Relaxed surfaces of LaRh3Sb2 (C2/m)

Miller indices refer to the conventional cell with roughly a = 17.3 Å, b = 4.2 Å, c = 10.3 Å, beta = 106.8°. A slab's termination, or an adsorbate's site, needn't be the most stable one. Unless it was free, the lattice is the bulk crystal's, which may come from another functional.

A (100) slab (6 La, 18 Rh and 12 Sb atoms), relaxed in RPBE with the first 19 atoms held:
36
Lattice="4.2801 0 0 0 10.4598 0 0 0 31.1598" pbc="T T F"
La 0 6.557 11.473
Sb 2.14 4.05 11.839
Rh 2.14 1.486 12.172
Rh 0 3.255 13.417
Sb 2.14 7.927 13.574
La 0 0 14.187
Rh 2.14 5.23 14.187
Sb 2.14 2.533 14.801
Rh 0 7.205 14.957
Rh 2.14 8.974 16.202
Sb 2.14 6.409 16.535
La 0 3.903 16.901
Rh 2.14 1.322 17.172
Sb 0 10.12 17.431
Rh 0 7.457 17.812
Rh 2.14 5.507 18.945
Sb 2.14 2.844 19.326
Rh 0 1.182 19.585
La 2.14 9.061 19.856
Sb 0 3.747 7.952
Rh 0 6.322 8.564
La 2.14 1.251 8.796
Sb 2.14 7.7 8.871
Rh 0 9.197 9.124
Rh 2.14 4.579 9.275
Rh 0 2.958 10.512
Sb 0 0.344 11.091
Rh 2.14 9.114 11.207
Sb 0 6.441 20.199
Rh 0 3.894 20.692
Rh 2.14 5.64 21.813
Sb 0 0.134 22.157
La 2.14 2.605 22.518
Rh 0 7.658 22.457
Rh 2.14 9.04 22.511
Sb 0 5.156 23.304

A (100) slab (6 La, 18 Rh and 12 Sb atoms), relaxed in RPBE with the first 18 atoms held:
36
Lattice="4.2801 0 0 0 10.4598 0 0 0 31.1598" pbc="T T F"
Sb 0 3.747 6.702
Rh 0 6.322 7.314
La 2.14 1.251 7.546
Sb 2.14 7.7 7.621
Rh 0 9.197 7.874
Rh 2.14 4.579 8.025
Rh 0 2.958 9.262
Sb 0 0.344 9.841
Rh 2.14 9.114 9.957
La 0 6.557 10.223
Sb 2.14 4.05 10.589
Rh 2.14 1.486 10.922
Rh 0 3.255 12.167
Sb 2.14 7.927 12.324
La 0 0 12.937
Rh 2.14 5.23 12.937
Sb 2.14 2.533 13.551
Rh 0 7.205 13.707
Rh 2.14 8.975 14.941
Sb 2.14 6.414 15.296
La 0 3.896 15.615
Rh 2.14 1.313 15.894
Sb 0 10.117 16.181
Rh 0 7.438 16.584
Rh 2.14 5.473 17.704
Sb 2.14 2.817 18.045
Rh 0 1.163 18.363
La 2.14 9.187 18.628
Sb 0 6.469 18.963
Rh 0 3.908 19.386
Rh 2.14 5.626 20.556
Sb 0 0.125 20.969
La 2.14 2.59 21.236
Rh 0 7.634 21.243
Rh 2.14 9.021 21.273
Sb 0 5.121 22.032

A (100) slab (6 La, 18 Rh and 12 Sb atoms), relaxed in RPBE with the first 18 atoms held:
36
Lattice="4.2801 0 0 0 10.4598 0 0 0 31.1598" pbc="T T F"
Sb 0 5.156 6.606
La 2.14 2.605 7.392
Rh 2.14 9.04 7.399
Rh 0 7.658 7.453
Sb 0 0.134 7.753
Rh 2.14 5.64 8.096
Rh 0 3.894 9.218
Sb 0 6.441 9.711
La 2.14 9.061 10.054
Rh 0 1.182 10.325
Sb 2.14 2.844 10.584
Rh 2.14 5.507 10.965
Rh 0 7.457 12.098
Sb 0 10.12 12.479
Rh 2.14 1.322 12.738
La 0 3.903 13.009
Sb 2.14 6.409 13.375
Rh 2.14 8.974 13.707
Rh 0 7.213 14.948
Sb 2.14 2.563 15.122
La 0 0.011 15.621
Rh 2.14 5.239 15.734
Sb 2.14 7.914 16.359
Rh 0 3.294 16.53
Rh 2.14 1.557 17.737
Sb 2.14 4.115 18.157
La 0 6.683 18.667
Rh 2.14 9.15 18.733
Sb 0 0.389 18.759
Rh 0 3.005 19.435
Rh 2.14 4.67 20.708
Rh 0 9.303 20.798
La 2.14 1.284 21.097
Sb 2.14 7.835 21.18
Rh 0 6.43 21.481
Sb 0 3.816 21.995

A (100) slab with N added as an adsorbate (12 La, 1 N, 36 Rh and 24 Sb atoms), relaxed in RPBE with the first 36 atoms held:
73
Lattice="8.5602 0 0 0 10.4598 0 0 0 31.1598" pbc="T T F"
Sb 0 3.747 6.702
Sb 4.28 3.747 6.702
Rh 0 6.322 7.314
Rh 4.28 6.322 7.314
La 2.14 1.251 7.546
La 6.42 1.251 7.546
Sb 2.14 7.7 7.621
Sb 6.42 7.7 7.621
Rh 0 9.197 7.874
Rh 4.28 9.197 7.874
Rh 2.14 4.579 8.025
Rh 6.42 4.579 8.025
Rh 0 2.958 9.262
Rh 4.28 2.958 9.262
Sb 0 0.344 9.841
Sb 4.28 0.344 9.841
Rh 2.14 9.114 9.957
Rh 6.42 9.114 9.957
La 0 6.557 10.223
La 4.28 6.557 10.223
Sb 2.14 4.05 10.589
Sb 6.42 4.05 10.589
Rh 2.14 1.486 10.922
Rh 6.42 1.486 10.922
Rh 0 3.255 12.167
Rh 4.28 3.255 12.167
Sb 2.14 7.927 12.324
Sb 6.42 7.927 12.324
La 0 0 12.937
La 4.28 0 12.937
Rh 2.14 5.23 12.937
Rh 6.42 5.23 12.937
Sb 2.14 2.533 13.551
Sb 6.42 2.533 13.551
Rh 0 7.205 13.707
Rh 4.28 7.205 13.707
Rh 2.14 8.974 14.93
Rh 6.42 8.977 14.941
Sb 2.14 6.419 15.293
Sb 6.42 6.421 15.317
La 0.008 3.904 15.602
La 4.272 3.904 15.602
Rh 2.14 1.315 15.902
Rh 6.42 1.317 15.89
Sb 0.013 10.125 16.153
Sb 4.267 10.125 16.153
Rh 0.011 7.45 16.598
Rh 4.269 7.45 16.598
Rh 2.14 5.458 17.692
Rh 6.42 5.508 17.752
Sb 6.42 2.847 18.022
Sb 2.14 2.811 18.058
Rh 4.286 1.166 18.329
Rh 8.554 1.166 18.329
La 6.42 9.151 18.503
La 2.14 9.277 18.651
Sb 0.018 6.492 18.993
Sb 4.263 6.492 18.993
Rh 0.008 3.919 19.387
Rh 4.272 3.919 19.387
Rh 2.14 5.513 20.549
Rh 6.42 6.042 20.664
Sb 4.437 0.128 20.87
Sb 8.403 0.128 20.87
Rh 6.42 8.796 21.12
La 6.42 2.593 21.217
La 2.14 2.565 21.277
Rh 0.353 7.565 21.371
Rh 3.927 7.565 21.371
Rh 2.14 9.658 21.577
Sb 4.351 4.988 21.991
Sb 8.489 4.988 21.991
N 2.14 7.837 22.021

A (100) slab with N added as an adsorbate (12 La, 1 N, 36 Rh and 24 Sb atoms), relaxed in RPBE with the first 36 atoms held:
73
Lattice="8.5602 0 0 0 10.4598 0 0 0 31.1598" pbc="T T F"
Sb 0 3.747 6.702
Sb 4.28 3.747 6.702
Rh 0 6.322 7.314
Rh 4.28 6.322 7.314
La 2.14 1.251 7.546
La 6.42 1.251 7.546
Sb 2.14 7.7 7.621
Sb 6.42 7.7 7.621
Rh 0 9.197 7.874
Rh 4.28 9.197 7.874
Rh 2.14 4.579 8.025
Rh 6.42 4.579 8.025
Rh 0 2.958 9.262
Rh 4.28 2.958 9.262
Sb 0 0.344 9.841
Sb 4.28 0.344 9.841
Rh 2.14 9.114 9.957
Rh 6.42 9.114 9.957
La 0 6.557 10.223
La 4.28 6.557 10.223
Sb 2.14 4.05 10.589
Sb 6.42 4.05 10.589
Rh 2.14 1.486 10.922
Rh 6.42 1.486 10.922
Rh 0 3.255 12.167
Rh 4.28 3.255 12.167
Sb 2.14 7.927 12.324
Sb 6.42 7.927 12.324
La 0 0 12.937
La 4.28 0 12.937
Rh 2.14 5.23 12.937
Rh 6.42 5.23 12.937
Sb 2.14 2.533 13.551
Sb 6.42 2.533 13.551
Rh 0 7.205 13.707
Rh 4.28 7.205 13.707
Rh 2.136 8.968 14.941
Rh 6.424 8.968 14.941
Sb 2.14 6.396 15.295
Sb 6.42 6.396 15.295
La 0 3.852 15.667
La 4.28 3.856 15.664
Rh 2.143 1.34 15.929
Rh 6.417 1.34 15.929
Sb 4.28 10.133 16.137
Sb 0 10.135 16.161
Rh 0 7.447 16.563
Rh 4.28 7.443 16.57
Rh 2.142 5.471 17.714
Rh 6.418 5.471 17.714
Sb 2.136 2.81 18.157
Sb 6.425 2.81 18.157
Rh 0 1.176 18.34
Rh 4.28 1.184 18.295
La 2.176 9.177 18.541
La 6.384 9.177 18.541
Sb 0 6.524 18.947
Sb 4.28 6.494 18.953
Rh 0 3.987 19.315
Rh 4.28 3.955 19.35
Rh 2.143 5.687 20.55
Rh 6.418 5.687 20.55
Sb 0 0.042 20.829
Sb 4.28 0.186 20.888
Rh 0 7.681 21.215
Rh 4.28 7.651 21.228
Rh 2.158 9.057 21.177
Rh 6.402 9.057 21.177
La 1.981 2.544 21.493
La 6.579 2.544 21.493
Sb 4.28 5.13 21.986
Sb 0 5.23 22.012
N 0 1.68 22.134

A (100) slab (12 La, 36 Rh and 24 Sb atoms), relaxed in RPBE with the first 36 atoms held:
72
Lattice="8.5602 0 0 0 10.4598 0 0 0 31.1598" pbc="T T F"
Sb 0 3.747 6.702
Sb 4.28 3.747 6.702
Rh 0 6.322 7.314
Rh 4.28 6.322 7.314
La 2.14 1.251 7.546
La 6.42 1.251 7.546
Sb 2.14 7.7 7.621
Sb 6.42 7.7 7.621
Rh 0 9.197 7.874
Rh 4.28 9.197 7.874
Rh 2.14 4.579 8.025
Rh 6.42 4.579 8.025
Rh 0 2.958 9.262
Rh 4.28 2.958 9.262
Sb 0 0.344 9.841
Sb 4.28 0.344 9.841
Rh 2.14 9.114 9.957
Rh 6.42 9.114 9.957
La 0 6.557 10.223
La 4.28 6.557 10.223
Sb 2.14 4.05 10.589
Sb 6.42 4.05 10.589
Rh 2.14 1.486 10.922
Rh 6.42 1.486 10.922
Rh 0 3.255 12.167
Rh 4.28 3.255 12.167
Sb 2.14 7.927 12.324
Sb 6.42 7.927 12.324
La 0 0 12.937
La 4.28 0 12.937
Rh 2.14 5.23 12.937
Rh 6.42 5.23 12.937
Sb 2.14 2.533 13.551
Sb 6.42 2.533 13.551
Rh 0 7.205 13.707
Rh 4.28 7.205 13.707
Rh 2.14 8.984 14.93
Rh 6.42 8.984 14.947
Sb 2.14 6.422 15.29
Sb 6.42 6.424 15.303
La 4.282 3.904 15.601
La 8.558 3.904 15.601
Rh 2.14 1.332 15.913
Rh 6.42 1.308 15.887
Sb 0.028 10.134 16.184
Sb 4.253 10.134 16.184
Rh 0.008 7.456 16.578
Rh 4.272 7.456 16.578
Rh 2.14 5.502 17.706
Rh 6.42 5.473 17.714
Sb 6.42 2.81 18.031
Sb 2.14 2.857 18.057
Rh 0.015 1.174 18.381
Rh 4.265 1.174 18.381
La 6.42 9.178 18.506
La 2.14 9.179 18.746
Sb 0.002 6.468 18.946
Sb 4.278 6.468 18.946
Rh 4.312 3.909 19.435
Rh 8.529 3.909 19.435
Rh 2.14 5.548 20.58
Rh 6.42 5.838 20.589
Sb 4.413 0.079 20.938
Sb 8.428 0.079 20.938
Rh 6.42 8.784 21.09
La 2.14 2.492 21.234
La 6.42 2.667 21.232
Rh 0.217 7.64 21.22
Rh 4.063 7.64 21.22
Rh 2.14 9.355 21.52
Sb 0.001 5.118 22.035
Sb 4.279 5.118 22.035

A (100) slab with O added as an adsorbate (12 La, 1 O, 36 Rh and 24 Sb atoms), relaxed in RPBE with the first 36 atoms held:
73
Lattice="8.5602 0 0 0 10.4598 0 0 0 31.1598" pbc="T T F"
Sb 0 5.156 6.606
Sb 4.28 5.156 6.606
La 2.14 2.605 7.392
La 6.42 2.605 7.392
Rh 2.14 9.04 7.399
Rh 6.42 9.04 7.399
Rh 0 7.658 7.453
Rh 4.28 7.658 7.453
Sb 0 0.134 7.753
Sb 4.28 0.134 7.753
Rh 2.14 5.64 8.096
Rh 6.42 5.64 8.096
Rh 0 3.894 9.218
Rh 4.28 3.894 9.218
Sb 0 6.441 9.711
Sb 4.28 6.441 9.711
La 2.14 9.061 10.054
La 6.42 9.061 10.054
Rh 0 1.182 10.325
Rh 4.28 1.182 10.325
Sb 2.14 2.844 10.584
Sb 6.42 2.844 10.584
Rh 2.14 5.507 10.965
Rh 6.42 5.507 10.965
Rh 0 7.457 12.098
Rh 4.28 7.457 12.098
Sb 0 10.12 12.479
Sb 4.28 10.12 12.479
Rh 2.14 1.322 12.738
Rh 6.42 1.322 12.738
La 0 3.903 13.009
La 4.28 3.903 13.009
Sb 2.14 6.409 13.375
Sb 6.42 6.409 13.375
Rh 2.14 8.974 13.707
Rh 6.42 8.974 13.707
Rh 0 7.208 14.945
Rh 4.28 7.194 14.944
Sb 2.132 2.544 15.12
Sb 6.428 2.544 15.12
La 0 10.455 15.62
La 4.28 0.011 15.68
Rh 2.147 5.231 15.733
Rh 6.413 5.231 15.733
Sb 2.145 7.916 16.346
Sb 6.415 7.916 16.346
Rh 0 3.298 16.502
Rh 4.28 3.291 16.474
Rh 2.15 1.526 17.694
Rh 6.41 1.526 17.694
Sb 2.132 4.075 18.146
Sb 6.428 4.075 18.146
La 0 6.658 18.596
La 4.28 6.665 18.646
Sb 0 0.392 18.747
Rh 2.148 9.152 18.709
Rh 6.412 9.152 18.709
Sb 4.28 0.456 18.872
Rh 0 3.014 19.435
Rh 4.28 3.075 19.389
Rh 2.153 4.694 20.67
Rh 6.408 4.694 20.67
Rh 4.28 9.245 20.784
Rh 0 9.292 20.797
Sb 2.152 7.795 21.117
Sb 6.408 7.795 21.117
La 1.922 1.166 21.39
La 6.638 1.166 21.39
Rh 0 6.446 21.392
Rh 4.28 6.4 21.499
Sb 4.28 3.787 21.951
Sb 0 3.927 21.973
O 0 0.496 22.272

A (100) slab with O added as an adsorbate (12 La, 1 O, 36 Rh and 24 Sb atoms), relaxed in RPBE with the first 36 atoms held:
73
Lattice="8.5602 0 0 0 10.4598 0 0 0 31.1598" pbc="T T F"
Sb 0 3.747 6.702
Sb 4.28 3.747 6.702
Rh 0 6.322 7.314
Rh 4.28 6.322 7.314
La 2.14 1.251 7.546
La 6.42 1.251 7.546
Sb 2.14 7.7 7.621
Sb 6.42 7.7 7.621
Rh 0 9.197 7.874
Rh 4.28 9.197 7.874
Rh 2.14 4.579 8.025
Rh 6.42 4.579 8.025
Rh 0 2.958 9.262
Rh 4.28 2.958 9.262
Sb 0 0.344 9.841
Sb 4.28 0.344 9.841
Rh 2.14 9.114 9.957
Rh 6.42 9.114 9.957
La 0 6.557 10.223
La 4.28 6.557 10.223
Sb 2.14 4.05 10.589
Sb 6.42 4.05 10.589
Rh 2.14 1.486 10.922
Rh 6.42 1.486 10.922
Rh 0 3.255 12.167
Rh 4.28 3.255 12.167
Sb 2.14 7.927 12.324
Sb 6.42 7.927 12.324
La 0 0 12.937
La 4.28 0 12.937
Rh 2.14 5.23 12.937
Rh 6.42 5.23 12.937
Sb 2.14 2.533 13.551
Sb 6.42 2.533 13.551
Rh 0 7.205 13.707
Rh 4.28 7.205 13.707
Rh 2.133 8.974 14.943
Rh 6.427 8.974 14.943
Sb 2.137 6.407 15.295
Sb 6.423 6.407 15.295
La 0 3.87 15.646
La 4.28 3.881 15.637
Rh 2.14 1.335 15.92
Rh 6.42 1.335 15.92
Sb 4.28 10.133 16.138
Sb 0 10.138 16.181
Rh 0 7.45 16.573
Rh 4.28 7.444 16.577
Rh 2.14 5.485 17.714
Rh 6.42 5.485 17.714
Sb 2.139 2.827 18.111
Sb 6.421 2.827 18.111
Rh 4.28 1.187 18.297
Rh 0 1.178 18.389
La 2.193 9.179 18.549
La 6.367 9.179 18.549
Sb 0 6.511 18.959
Sb 4.28 6.49 18.965
Rh 4.28 3.949 19.345
Rh 0 3.96 19.352
Rh 2.136 5.662 20.562
Rh 6.424 5.662 20.562
Sb 0 10.438 20.803
Sb 4.28 0.2 20.912
Rh 0 7.649 21.236
Rh 2.163 9.057 21.188
Rh 6.397 9.057 21.188
Rh 4.28 7.628 21.252
La 1.985 2.56 21.396
La 6.575 2.56 21.396
Sb 4.28 5.089 21.984
Sb 0 5.211 22.046
O 0 1.687 22.16

A (100) slab (12 La, 36 Rh and 24 Sb atoms), relaxed in RPBE with the first 36 atoms held:
72
Lattice="8.5602 0 0 0 10.4598 0 0 0 31.1598" pbc="T T F"
Sb 0 5.156 6.606
Sb 4.28 5.156 6.606
La 2.14 2.605 7.392
La 6.42 2.605 7.392
Rh 2.14 9.04 7.399
Rh 6.42 9.04 7.399
Rh 0 7.658 7.453
Rh 4.28 7.658 7.453
Sb 0 0.134 7.753
Sb 4.28 0.134 7.753
Rh 2.14 5.64 8.096
Rh 6.42 5.64 8.096
Rh 0 3.894 9.218
Rh 4.28 3.894 9.218
Sb 0 6.441 9.711
Sb 4.28 6.441 9.711
La 2.14 9.061 10.054
La 6.42 9.061 10.054
Rh 0 1.182 10.325
Rh 4.28 1.182 10.325
Sb 2.14 2.844 10.584
Sb 6.42 2.844 10.584
Rh 2.14 5.507 10.965
Rh 6.42 5.507 10.965
Rh 0 7.457 12.098
Rh 4.28 7.457 12.098
Sb 0 10.12 12.479
Sb 4.28 10.12 12.479
Rh 2.14 1.322 12.738
Rh 6.42 1.322 12.738
La 0 3.903 13.009
La 4.28 3.903 13.009
Sb 2.14 6.409 13.375
Sb 6.42 6.409 13.375
Rh 2.14 8.974 13.707
Rh 6.42 8.974 13.707
Rh 0 7.211 14.945
Rh 4.28 7.209 14.945
Sb 2.141 2.563 15.124
Sb 6.419 2.563 15.124
La 0 0.015 15.62
La 4.28 0.014 15.617
Rh 2.138 5.242 15.737
Rh 6.422 5.242 15.737
Sb 2.141 7.921 16.354
Sb 6.42 7.921 16.354
Rh 0 3.298 16.522
Rh 4.28 3.299 16.525
Rh 2.14 1.563 17.743
Rh 6.42 1.563 17.743
Sb 2.141 4.121 18.157
Sb 6.419 4.121 18.157
La 0 6.693 18.66
La 4.28 6.694 18.666
Rh 2.138 9.15 18.731
Rh 6.422 9.15 18.731
Sb 0 0.39 18.756
Sb 4.28 0.386 18.751
Rh 0 3.014 19.43
Rh 4.28 3.008 19.432
Rh 2.14 4.669 20.711
Rh 6.42 4.669 20.711
Rh 0 9.305 20.796
Rh 4.28 9.306 20.794
La 2.141 1.283 21.094
La 6.419 1.283 21.094
Sb 2.139 7.842 21.185
Sb 6.421 7.842 21.185
Rh 0 6.431 21.473
Rh 4.28 6.433 21.474
Sb 0 3.816 21.996
Sb 4.28 3.818 21.995
